Relaxed structures from a DFT study of an O vacancy near the interface of Al2O3 on GaN(0001)

They can include metastable forms and reference structures, such as a clean host or a free molecule. Learned potentials proposed many of the starting structures, and made any amorphous part.

A periodic cell (Al52Ga75H4N75O78), relaxed in r2SCAN:
284
Lattice="11.4785 0 0 -0.4415 11.47 0 -0.3313 -0.3754 23.6772" pbc="T T T"
N 7.863 5.516 0.017
N 0.788 10.085 0.028
N 8.735 2.458 0.106
N 2.522 4.005 0.078
N 10.947 4.786 0.121
N 6.537 0.173 0.227
N 0.333 1.688 0.186
N 4.749 6.266 0.158
N 1.678 7.059 0.239
N 6.97 8.551 0.154
N 3.907 9.363 0.182
N 10.021 7.831 0.261
N 9.151 10.89 0.28
Ga 5.156 1.483 0.67
Ga 2.156 2.193 0.699
Ga 7.352 3.739 0.663
Ga 4.309 4.47 0.745
Ga 2.541 10.621 0.735
Ga 8.297 0.732 0.848
Ga 10.471 3.008 0.765
Ga 1.22 5.242 0.796
Ga 9.579 6.011 0.797
Ga 6.548 6.756 0.77
Ga 3.477 7.572 0.808
Ga 0.323 8.351 0.802
Ga 5.669 9.829 0.819
Ga 10.964 11.336 0.79
Ga 8.686 9.087 0.885
N 5.183 1.444 2.66
N 2.11 2.203 2.669
N 10.5 2.973 2.717
N 7.394 3.735 2.664
N 4.305 4.492 2.708
N 1.224 5.264 2.738
N 9.609 6.017 2.746
N 6.528 6.787 2.727
N 3.434 7.563 2.747
N 0.347 8.329 2.748
N 2.538 10.622 2.702
N 10.952 11.376 2.734
N 8.286 0.694 2.775
N 8.722 9.094 2.807
N 5.648 9.856 2.757
Ga 3.43 0.936 3.338
Ga 5.638 3.218 3.327
Ga 6.505 0.186 3.365
Ga 0.352 1.698 3.355
Ga 8.724 2.487 3.366
Ga 2.546 3.977 3.356
Ga 10.939 4.75 3.383
Ga 7.838 5.501 3.358
Ga 4.759 6.274 3.354
Ga 1.667 7.047 3.384
Ga 10.057 7.804 3.386
Ga 6.955 8.57 3.402
Ga 3.867 9.357 3.365
Ga 0.792 10.109 3.391
Ga 9.178 10.887 3.396
N 6.517 0.181 5.315
N 3.422 0.935 5.299
N 0.346 1.692 5.314
N 8.738 2.47 5.323
N 5.643 3.224 5.289
N 2.539 3.983 5.316
N 10.941 4.748 5.337
N 7.847 5.516 5.31
N 4.757 6.29 5.308
N 1.661 7.042 5.334
N 10.061 7.806 5.337
N 6.965 8.587 5.345
N 3.865 9.355 5.318
N 0.782 10.103 5.338
N 9.183 10.882 5.344
Ga 5.184 1.447 5.946
Ga 4.314 4.498 5.924
Ga 6.529 6.794 5.949
Ga 3.43 7.566 5.948
Ga 11.391 -0.086 5.989
Ga 8.287 0.681 5.961
Ga 2.103 2.2 5.972
Ga 10.507 2.962 5.977
Ga 7.405 3.737 5.952
Ga 1.224 5.26 5.984
Ga 9.61 6.023 5.964
Ga 0.344 8.32 5.985
Ga 8.745 9.091 5.972
Ga 5.632 9.869 5.957
Ga 2.543 10.628 5.97
N -0.074 -0.096 7.947
N 8.292 0.669 7.914
N 5.174 1.451 7.894
N 2.096 2.199 7.934
N 10.518 2.95 7.94
N 7.414 3.738 7.902
N 4.313 4.51 7.869
N 9.607 6.02 7.916
N 6.541 6.813 7.894
N 3.425 7.573 7.898
N 0.347 8.312 7.939
N 8.765 9.09 7.923
N 5.631 9.881 7.905
N 2.532 10.628 7.921
N 1.216 5.259 7.957
Ga 8.737 2.451 8.543
Ga 5.634 3.233 8.506
Ga 2.571 3.978 8.541
Ga 4.767 6.3 8.488
Ga 6.977 8.616 8.514
Ga 3.862 9.363 8.539
Ga 6.51 0.203 8.555
Ga 3.423 0.93 8.583
Ga 0.349 1.668 8.629
Ga 10.904 4.747 8.578
Ga 7.842 5.527 8.558
Ga 1.677 7.055 8.574
Ga 10.066 7.787 8.584
Ga 0.79 10.083 8.612
Ga 9.194 10.879 8.577
N 5.632 3.255 10.434
N 4.781 6.322 10.411
N 6.989 8.668 10.447
N 6.486 0.252 10.504
N 3.4 0.927 10.54
N 8.74 2.453 10.483
N 2.601 3.976 10.504
N 7.815 5.534 10.522
N 10.07 7.753 10.54
N 3.853 9.376 10.48
N 9.218 10.888 10.525
N 0.346 1.637 10.627
N 10.876 4.744 10.555
N 1.698 7.03 10.56
N 0.803 10.02 10.578
Ga 1.225 5.217 11.005
Ga 10.475 2.929 11.145
Ga 7.393 3.72 11.055
Ga 4.378 4.559 11.071
Ga 6.511 6.871 11.07
Ga 3.49 7.588 11.088
Ga 8.774 9.111 11.091
Ga 5.633 9.925 11.061
Ga 8.28 0.669 11.179
Ga 5.146 1.524 11.173
Ga 2.124 2.215 11.204
Ga 2.539 10.613 11.21
Ga 9.536 6.021 11.275
Ga 0.34 8.238 11.252
Ga -0.509 11.272 11.299
H 8.311 0.611 12.713
O 1.103 5.035 12.838
O 6.586 7.388 12.835
O 4.79 1.947 12.95
O 7.321 3.376 12.882
O 4.775 4.785 12.915
O 3.884 7.512 12.891
O 9.078 8.968 12.921
O 5.337 10.001 12.878
O 1.84 2.46 13.045
O 10.398 3.011 13.085
O 9.035 6.134 13.137
O -0.244 10.715 13.097
O 2.561 10.838 13.095
O 0.228 7.86 13.163
Al 5.608 3.319 13.75
Al 8.144 7.678 13.661
Al 0.515 3.595 13.792
Al 5.299 8.388 13.808
Al 8.732 2.912 13.893
Al 4.032 6.07 13.92
Al 0.842 6.385 13.94
Al 4.171 10.9 13.942
Al 10.575 9.209 14.069
Al 1.137 11.145 14.311
Al 2.853 2.409 14.524
O 8.655 1.339 14.753
O -0.286 5.243 14.833
O 2.431 6.202 14.763
Al 9.344 5.741 14.916
O 6.97 8.625 14.854
O 5.539 0.478 15.014
O 4.124 3.612 15.001
O 4.26 9.426 14.979
O 5.085 6.862 15.068
O 9.652 7.63 15.103
O 0.42 0.789 15.18
O 3.049 0.752 15.22
O 6.651 2.989 15.239
O 8.981 4.022 15.198
O 0.717 9.63 15.237
O 9.446 10.252 15.218
Al 10.146 0.51 15.373
O 1.365 3.152 15.36
Al 7.026 1.182 15.596
O 7.533 5.948 15.661
Al 7.963 9.648 15.941
Al 6.505 7.325 16.131
Al 7.464 4.231 16.303
Al 4.502 0.846 16.503
Al 2.43 6.498 16.511
Al 0.628 1.985 16.637
Al -0.153 5.08 16.639
O 7.259 11.101 16.559
Al 4.354 3.971 16.734
Al 4.08 9.162 16.67
O 10.324 1.459 16.841
O 0.753 6.514 16.9
O 2.598 8.222 16.851
Al 0.982 9.099 16.895
O 9.736 5.841 16.973
Al 9.624 7.625 17.016
O 7.974 8.282 17.084
O 6.15 1.442 17.215
O 3.817 2.375 17.279
O 5.929 4.534 17.39
O 3.235 5.221 17.421
O 5.339 8.059 17.364
O 10.772 8.907 17.444
O -0.004 3.567 17.512
O 3.98 10.759 17.463
O 8.501 3.84 17.798
Al 9.557 2.471 18.034
Al 7.149 0.365 18.083
O 1.513 1.398 18.118
O 1.565 9.857 18.478
Al 9.067 5.384 18.707
O 8.492 1.198 18.762
Al 3.288 2.321 18.963
O 9.69 7.242 19.023
Al 5.093 7.68 19.084
Al 10.264 9.305 19.13
Al 1.53 -0.021 19.208
Al 5.892 4.646 19.225
O 5.908 10.78 19.249
O -0.633 11.025 19.303
Al 0.307 3.483 19.39
O 2.131 3.682 19.352
Al 2.926 5.325 19.378
O 4.65 6.018 19.436
O 3.762 8.814 19.433
O 8.674 10.132 19.352
Al 4.091 10.658 19.363
O 10.565 2.205 19.506
O 10.709 4.975 19.45
O 1.672 6.645 19.468
O 3.393 0.607 19.6
Al 9.861 0.506 19.68
O 4.801 3.272 19.669
O 7.544 5.258 19.738
Al 1.951 8.449 19.655
Al -0.2 6.68 19.836
O 6.555 8.057 19.942
Al 7.114 9.68 19.873
O 0.122 8.51 20.083
O 1.576 -0.286 21.135
O 6.72 2.071 21.34
O 0.529 3.644 21.313
O 3.046 5.138 21.304
O 3.978 10.629 21.325
O 9.317 0.629 21.411
Al 5.227 2.927 21.55
O 5.802 4.756 21.517
O 2.048 8.65 21.473
O 3.393 2.285 21.552
O 8.95 3.845 21.577
O 10.726 6.329 21.56
O 7.218 9.768 21.64
Al 3.157 0.455 21.676
Al 7.597 5.132 21.663
O 4.853 7.648 21.734
O 10.013 9.265 21.723
Al 0.463 9.578 21.759
Al 8.336 2.123 21.894
Al 2.229 3.648 21.866
Al 10.589 4.527 21.917
Al 6.691 8.032 21.893
Al 4.486 5.903 21.97
Al 3.679 9.004 22.004
Al 9.486 7.511 22.097
Al 8.757 10.474 22.137
H -0.019 1.292 22.842
H 6.243 -0.233 22.883
H 1.349 6.707 22.896
N 3.088 0.509 23.65
N 5.257 2.866 23.644

A periodic cell (Al52Ga75H4N75O78, charge +2), relaxed in r2SCAN:
284
Lattice="11.4785 0 0 -0.4415 11.47 0 -0.3313 -0.3754 23.6772" pbc="T T T"
N 3.443 0.88 0.008
N 10.027 7.807 0.01
N 6.968 8.495 0.034
N 8.79 2.417 0.132
N 2.551 3.992 0.101
N 11.01 4.751 0.128
N 0.819 10.123 0.13
N 6.559 0.143 0.208
N 0.362 1.678 0.205
N 4.729 6.268 0.197
N 3.875 9.364 0.168
N 9.189 10.857 0.221
N 1.703 7.062 0.284
Ga 5.176 1.46 0.713
Ga 2.175 2.191 0.74
Ga 7.381 3.687 0.684
Ga 9.609 5.988 0.68
Ga 6.561 6.691 0.71
Ga 8.33 0.681 0.836
Ga 10.519 3.001 0.805
Ga 4.327 4.451 0.774
Ga 1.256 5.239 0.834
Ga 0.321 8.334 0.783
Ga 8.719 9.037 0.765
Ga 5.652 9.805 0.802
Ga 2.57 10.64 0.823
Ga 10.963 11.353 0.841
Ga 3.474 7.577 0.856
N 5.198 1.423 2.676
N 2.122 2.191 2.696
N 10.514 2.961 2.736
N 7.411 3.715 2.654
N 4.319 4.474 2.72
N 9.617 6.013 2.654
N 6.545 6.764 2.668
N 0.333 8.318 2.718
N 8.731 9.063 2.703
N 5.658 9.829 2.722
N 8.297 0.666 2.753
N 1.24 5.253 2.76
N 3.442 7.56 2.774
N 2.554 10.614 2.751
N 10.95 11.372 2.758
Ga 5.653 3.204 3.341
Ga 7.86 5.492 3.328
Ga 6.521 0.161 3.363
Ga 3.441 0.932 3.378
Ga 0.362 1.691 3.387
Ga 8.737 2.461 3.366
Ga 2.558 3.968 3.384
Ga 10.94 4.753 3.369
Ga 4.775 6.262 3.351
Ga 1.666 7.042 3.389
Ga 10.05 7.784 3.358
Ga 6.975 8.543 3.361
Ga 3.884 9.343 3.395
Ga 0.789 10.092 3.397
Ga 9.176 10.85 3.381
N 6.518 0.164 5.304
N 3.425 0.928 5.322
N 0.348 1.684 5.331
N 8.735 2.454 5.315
N 5.645 3.212 5.292
N 2.541 3.975 5.332
N 10.934 4.745 5.321
N 7.85 5.505 5.28
N 4.761 6.279 5.3
N 1.658 7.038 5.331
N 10.055 7.795 5.307
N 6.968 8.575 5.305
N 3.873 9.346 5.331
N 0.781 10.089 5.335
N 9.177 10.861 5.324
Ga 7.406 3.728 5.945
Ga 4.318 4.49 5.932
Ga 6.532 6.786 5.933
Ga 3.428 7.553 5.949
Ga 8.285 0.666 5.957
Ga 5.193 1.435 5.954
Ga 2.104 2.194 5.992
Ga 10.501 2.958 5.97
Ga 1.218 5.255 5.979
Ga 9.605 6.015 5.954
Ga 0.337 8.308 5.981
Ga 8.739 9.076 5.96
Ga 5.64 9.856 5.959
Ga 2.541 10.614 5.976
Ga 10.943 11.369 5.982
N -0.085 -0.108 7.934
N 8.28 0.664 7.91
N 5.173 1.443 7.898
N 10.503 2.948 7.93
N 7.4 3.732 7.896
N 4.308 4.503 7.877
N 9.594 6.014 7.904
N 6.53 6.812 7.877
N 3.412 7.563 7.897
N 0.338 8.302 7.933
N 8.752 9.086 7.907
N 5.625 9.878 7.904
N 2.523 10.616 7.921
N 2.091 2.194 7.95
N 1.204 5.254 7.95
Ga 8.724 2.447 8.537
Ga 5.624 3.224 8.514
Ga 2.558 3.983 8.542
Ga 7.824 5.522 8.538
Ga 4.758 6.298 8.482
Ga 6.966 8.612 8.508
Ga 3.855 9.352 8.537
Ga 6.502 0.198 8.568
Ga 3.423 0.914 8.574
Ga 0.329 1.66 8.605
Ga 10.896 4.742 8.566
Ga 1.665 7.043 8.579
Ga 10.054 7.785 8.562
Ga 0.779 10.074 8.607
Ga 9.183 10.877 8.565
N 4.762 6.326 10.407
N 6.971 8.672 10.442
N 6.465 0.262 10.526
N 3.397 0.905 10.532
N 8.719 2.453 10.481
N 5.61 3.246 10.455
N 2.578 3.985 10.514
N 10.857 4.741 10.548
N 7.783 5.531 10.5
N 10.051 7.761 10.514
N 3.84 9.367 10.479
N 9.203 10.898 10.512
N 0.317 1.634 10.6
N 1.679 7.013 10.576
N 0.783 10.013 10.575
Ga 7.377 3.72 11.049
Ga 1.194 5.207 11.042
Ga 2.106 2.192 11.114
Ga 10.453 2.926 11.128
Ga 4.361 4.567 11.065
Ga 6.489 6.876 11.057
Ga 3.471 7.586 11.092
Ga 8.76 9.122 11.054
Ga 5.61 9.93 11.068
Ga 8.266 0.67 11.186
Ga 5.109 1.526 11.196
Ga 9.512 6.028 11.202
Ga 0.319 8.228 11.242
Ga 2.522 10.594 11.21
Ga -0.523 11.273 11.283
H 8.316 0.621 12.722
O 6.539 7.417 12.826
O 7.32 3.377 12.89
O 4.792 4.821 12.903
O 0.994 4.979 12.899
O 3.856 7.524 12.905
O 9.057 9.015 12.895
O 5.296 10.031 12.885
O 4.675 2.023 13.009
O 1.871 2.351 12.958
O 10.41 2.982 13.1
O 8.97 6.177 13.052
O 0.174 7.836 13.148
O -0.254 10.737 13.097
O 2.539 10.805 13.093
Al 8.095 7.745 13.609
Al 0.605 3.41 13.71
Al 5.631 3.375 13.761
Al 5.257 8.419 13.792
Al 8.743 2.925 13.909
Al 4.019 6.076 13.92
Al 0.791 6.373 13.968
Al 10.563 9.247 14.019
Al 4.131 10.93 13.981
Al 3.033 2.332 14.334
Al 1.132 11.096 14.326
Al 9.31 5.759 14.736
O 8.675 1.37 14.778
O 2.405 6.205 14.758
O 6.934 8.649 14.848
O 5.588 0.508 15.004
O 4.156 3.639 14.969
O -0.388 5.488 15.027
O 9.529 7.642 15.045
O 4.266 9.447 15
O 5.078 6.846 15.087
O 3.139 0.695 15.165
O 0.465 0.755 15.239
O 8.982 4.09 15.191
O 0.662 9.546 15.219
O 9.42 10.287 15.202
O 6.686 3.043 15.262
O 1.462 3.102 15.252
Al 10.18 0.546 15.391
Al 7.046 1.242 15.608
O 7.623 6.026 15.779
Al 7.901 9.731 15.885
Al 6.47 7.355 16.134
Al 7.498 4.293 16.35
Al 4.536 0.861 16.492
Al 2.464 6.532 16.491
Al 0.683 2.108 16.587
O 7.261 11.164 16.561
Al 4.335 3.986 16.688
Al 4.093 9.196 16.686
O 10.357 1.625 16.793
Al -0.254 5.351 16.823
Al 9.457 7.732 16.826
Al 0.893 8.834 16.834
O 0.759 6.805 16.894
O 2.654 8.24 16.87
O 7.886 8.419 17.125
O 6.155 1.476 17.24
O 3.831 2.384 17.247
O 5.917 4.538 17.374
O 3.217 5.227 17.394
O 5.332 8.07 17.4
O 10.619 8.912 17.386
O 0.137 3.761 17.48
O 4.023 10.784 17.488
O 9.783 6.187 17.582
O 8.564 3.964 17.836
Al 9.51 2.523 18.019
Al 7.138 0.37 18.086
O 1.516 1.515 18.141
O 1.443 9.837 18.435
O 8.487 1.211 18.751
Al 3.324 2.316 18.929
Al 10.438 9.485 19.034
Al 9.05 5.415 19.117
Al 5.024 7.66 19.095
Al 1.604 0.037 19.152
Al 5.858 4.584 19.178
Al 0.401 3.412 19.332
O 8.789 10.12 19.332
O 5.979 10.721 19.262
O -0.561 11.152 19.304
O 10.553 2.25 19.438
O 2.211 3.678 19.354
Al 2.978 5.295 19.376
O 4.666 5.977 19.416
O 3.717 8.837 19.444
Al 4.133 10.653 19.369
O 1.808 6.629 19.46
O 3.412 0.594 19.561
Al 9.889 0.568 19.648
O 10.817 4.926 19.586
Al 1.88 8.459 19.572
O 4.85 3.192 19.687
O 0.002 8.244 19.758
Al 7.234 9.568 19.758
O 7.439 5.041 19.883
Al 0.053 6.5 19.974
O 6.486 8.012 20.021
O 9.274 6.877 20.319
O 1.592 -0.137 21.179
O 0.608 3.442 21.306
O 2.99 5.132 21.32
O 3.981 10.641 21.339
O 9.354 0.615 21.379
O 6.949 2.643 21.448
O 1.877 8.769 21.39
O 3.458 2.28 21.588
Al 5.189 2.992 21.614
O 9.171 3.786 21.572
O 5.639 4.778 21.616
O 7.357 9.7 21.553
Al 3.188 0.493 21.735
Al 7.451 4.504 21.651
O -0.185 6.243 21.73
O 4.667 7.675 21.708
O 10.258 9.363 21.65
Al 9.976 7.499 21.818
Al 2.257 3.61 21.897
Al 10.783 4.472 21.924
Al 6.384 8.24 21.868
Al 0.53 9.839 21.948
Al 8.546 2.124 21.955
Al 4.379 5.915 22.031
Al 3.517 9.036 21.992
Al 8.869 10.441 22.082
H 6.233 -0.257 22.864
H 0.032 1.306 22.861
H 1.329 6.651 22.942
N 7.553 5.081 23.577
N 5.28 2.828 23.667

A periodic cell (Al52Ga75H4N75O78), relaxed in r2SCAN:
284
Lattice="11.4785 0 0 -0.4415 11.47 0 -0.3313 -0.3754 23.6772" pbc="T T T"
N 0.797 10.081 0.037
N 8.766 2.434 0.132
N 2.532 4.009 0.092
N 6.547 0.165 0.239
N 0.346 1.683 0.194
N 10.981 4.79 0.154
N 4.739 6.272 0.174
N 6.973 8.538 0.161
N 3.913 9.37 0.185
N 1.691 7.063 0.251
N 10.03 7.819 0.257
N 9.158 10.876 0.28
Ga 5.154 1.465 0.679
Ga 2.165 2.194 0.709
Ga 7.36 3.704 0.679
Ga 6.564 6.729 0.735
Ga 2.543 10.618 0.742
Ga 10.501 3.01 0.789
Ga 4.318 4.469 0.753
Ga 1.244 5.252 0.827
Ga 9.576 5.999 0.771
Ga 3.481 7.585 0.827
Ga 0.322 8.343 0.802
Ga 5.678 9.809 0.83
Ga 10.969 11.326 0.793
Ga 8.313 0.707 0.864
Ga 8.693 9.065 0.881
N 5.19 1.434 2.666
N 2.119 2.2 2.678
N 10.512 2.968 2.733
N 7.402 3.718 2.67
N 4.316 4.483 2.712
N 9.61 6.006 2.733
N 6.541 6.771 2.708
N 2.544 10.617 2.709
N 10.958 11.371 2.738
N 8.294 0.684 2.786
N 1.238 5.263 2.76
N 3.442 7.562 2.761
N 0.354 8.322 2.752
N 8.73 9.085 2.807
N 5.654 9.847 2.767
Ga 3.435 0.929 3.346
Ga 5.645 3.207 3.335
Ga 6.513 0.176 3.372
Ga 0.362 1.689 3.365
Ga 8.735 2.476 3.374
Ga 2.557 3.972 3.368
Ga 10.944 4.75 3.386
Ga 7.846 5.491 3.357
Ga 4.772 6.269 3.351
Ga 1.675 7.048 3.397
Ga 10.062 7.793 3.381
Ga 6.963 8.554 3.395
Ga 3.874 9.355 3.376
Ga 0.797 10.102 3.395
Ga 9.187 10.874 3.402
N 6.523 0.175 5.321
N 3.429 0.93 5.305
N 0.353 1.686 5.322
N 8.745 2.463 5.329
N 5.649 3.217 5.295
N 2.546 3.977 5.325
N 10.946 4.744 5.341
N 7.853 5.508 5.309
N 4.765 6.284 5.307
N 1.668 7.038 5.344
N 10.067 7.798 5.335
N 6.971 8.578 5.342
N 3.871 9.352 5.327
N 0.788 10.098 5.342
N 9.19 10.874 5.349
Ga 4.322 4.495 5.928
Ga -0.082 -0.092 5.995
Ga 8.294 0.674 5.965
Ga 5.191 1.44 5.952
Ga 2.11 2.194 5.979
Ga 10.514 2.957 5.981
Ga 7.412 3.731 5.955
Ga 1.229 5.256 5.988
Ga 9.615 6.017 5.967
Ga 6.536 6.787 5.95
Ga 3.438 7.561 5.951
Ga 0.347 8.315 5.988
Ga 8.75 9.082 5.972
Ga 5.641 9.861 5.959
Ga 2.547 10.622 5.976
N 8.297 0.664 7.918
N 5.179 1.446 7.899
N 2.101 2.195 7.94
N 10.523 2.946 7.943
N 7.419 3.734 7.905
N 4.319 4.506 7.872
N 9.611 6.015 7.918
N 6.546 6.808 7.895
N 3.431 7.568 7.901
N 0.35 8.308 7.943
N 8.77 9.084 7.923
N 5.637 9.876 7.907
N 2.536 10.624 7.925
N -0.069 -0.101 7.951
N 1.221 5.255 7.961
Ga 8.742 2.446 8.546
Ga 5.639 3.229 8.508
Ga 2.576 3.974 8.544
Ga 4.773 6.296 8.49
Ga 6.983 8.611 8.517
Ga 3.868 9.359 8.54
Ga 6.515 0.198 8.559
Ga 3.427 0.926 8.587
Ga 0.353 1.664 8.632
Ga 10.909 4.743 8.582
Ga 7.847 5.523 8.561
Ga 1.681 7.051 8.577
Ga 10.069 7.782 8.587
Ga 0.794 10.078 8.616
Ga 9.199 10.874 8.579
N 5.636 3.252 10.435
N 4.785 6.32 10.412
N 6.993 8.664 10.449
N 6.49 0.25 10.507
N 3.403 0.923 10.543
N 8.744 2.449 10.485
N 2.605 3.974 10.507
N 7.819 5.531 10.524
N 10.073 7.75 10.542
N 3.857 9.374 10.481
N 9.222 10.884 10.527
N 0.349 1.633 10.629
N 10.88 4.741 10.557
N 1.702 7.027 10.562
N 0.805 10.017 10.581
Ga 1.228 5.215 11.008
Ga 10.479 2.926 11.146
Ga 7.397 3.717 11.054
Ga 4.381 4.558 11.07
Ga 6.515 6.868 11.073
Ga 3.494 7.587 11.088
Ga 8.777 9.108 11.093
Ga 5.636 9.922 11.062
Ga 8.284 0.665 11.182
Ga 5.148 1.522 11.175
Ga 2.127 2.212 11.205
Ga 2.542 10.61 11.211
Ga 9.539 6.018 11.279
Ga 0.343 8.235 11.255
Ga -0.506 11.269 11.301
H 8.314 0.605 12.715
O 1.101 5.035 12.84
O 6.588 7.387 12.837
O 4.786 1.953 12.95
O 7.323 3.374 12.881
O 4.783 4.79 12.911
O 3.889 7.515 12.89
O 9.08 8.966 12.923
O 5.338 10.002 12.879
O 1.839 2.459 13.043
O 10.401 3.011 13.087
O 9.038 6.132 13.141
O -0.242 10.714 13.099
O 2.561 10.836 13.096
O 0.227 7.859 13.165
Al 5.61 3.323 13.745
Al 8.146 7.675 13.664
Al 0.517 3.595 13.796
Al 5.301 8.389 13.809
Al 8.737 2.917 13.892
Al 4.034 6.073 13.918
Al 0.838 6.384 13.943
Al 4.171 10.9 13.942
Al 10.575 9.207 14.072
Al 1.137 11.142 14.313
Al 2.858 2.407 14.516
O 8.66 1.344 14.754
O -0.285 5.239 14.84
O 2.432 6.207 14.756
Al 9.345 5.744 14.924
O 6.969 8.627 14.853
O 5.545 0.48 15.007
O 4.122 3.618 14.989
O 4.261 9.429 14.98
O 5.083 6.864 15.069
O 9.648 7.632 15.107
O 0.424 0.789 15.185
O 3.056 0.751 15.216
O 6.649 2.994 15.236
O 8.978 4.025 15.199
O 0.713 9.627 15.24
O 9.448 10.254 15.216
Al 10.149 0.511 15.375
O 1.372 3.149 15.359
Al 7.03 1.189 15.589
O 7.529 5.951 15.664
Al 7.966 9.647 15.937
Al 6.502 7.331 16.133
Al 7.464 4.235 16.302
Al 4.51 0.852 16.495
Al 2.429 6.511 16.5
Al 0.631 1.99 16.635
Al -0.156 5.093 16.65
O 7.267 11.103 16.554
Al 4.345 3.983 16.718
Al 4.08 9.171 16.672
O 10.326 1.455 16.848
O 0.748 6.537 16.881
O 2.598 8.23 16.852
Al 0.973 9.091 16.897
O 9.73 5.843 16.977
Al 9.615 7.624 17.029
O 7.969 8.286 17.084
O 6.157 1.447 17.207
O 3.825 2.383 17.268
O 5.921 4.536 17.384
O 3.22 5.224 17.404
O 5.336 8.069 17.363
O -0.006 3.569 17.508
O 10.763 8.91 17.453
O 3.985 10.771 17.462
O 8.503 3.847 17.797
Al 9.566 2.482 18.033
Al 7.159 0.369 18.071
O 1.527 1.41 18.119
O 1.566 9.869 18.473
Al 9.063 5.377 18.735
O 8.485 1.216 18.77
Al 3.268 2.321 18.939
O 9.673 7.238 19.026
Al 5.092 7.691 19.087
Al 10.259 9.316 19.139
Al 1.529 -0.014 19.208
Al 5.865 4.643 19.21
O 2.137 3.696 19.338
O 5.907 10.818 19.259
O -0.633 11.035 19.292
Al 0.309 3.496 19.397
O 10.729 4.993 19.434
Al 2.91 5.347 19.369
O 4.635 6.024 19.401
O 3.764 8.834 19.432
O 8.668 10.149 19.354
Al 4.089 10.673 19.358
O 10.575 2.206 19.504
O 1.668 6.667 19.452
O 3.39 0.621 19.605
Al 9.86 0.508 19.667
O 4.813 3.242 19.679
Al 1.951 8.466 19.654
O 7.533 5.157 19.788
Al -0.206 6.697 19.84
O 6.565 8.066 19.922
Al 7.104 9.695 19.878
O 0.123 8.52 20.076
O 1.572 -0.269 21.136
O 0.558 3.663 21.313
O 3.01 5.18 21.305
O 3.988 10.661 21.33
O 9.31 0.624 21.405
O 6.927 2.682 21.408
O 5.68 4.822 21.527
O 2.058 8.677 21.469
O 3.399 2.307 21.572
Al 5.178 3.02 21.572
O 9.137 3.803 21.584
Al 7.495 4.644 21.617
O 10.736 6.361 21.565
O 7.181 9.822 21.64
Al 3.15 0.469 21.681
O 4.868 7.682 21.727
O 10.042 9.307 21.719
Al 0.462 9.59 21.766
Al 8.498 2.147 21.941
Al 2.237 3.674 21.883
Al 6.771 8.023 21.885
Al 10.668 4.581 21.96
Al 4.433 5.971 21.993
Al 3.695 9.028 22.004
Al 9.44 7.533 22.08
Al 8.75 10.46 22.137
H 0.002 1.29 22.849
H 6.257 -0.289 22.898
H 1.362 6.707 22.907
N 5.26 2.845 23.644
N 7.536 5.077 23.638
N 3.089 0.508 23.654
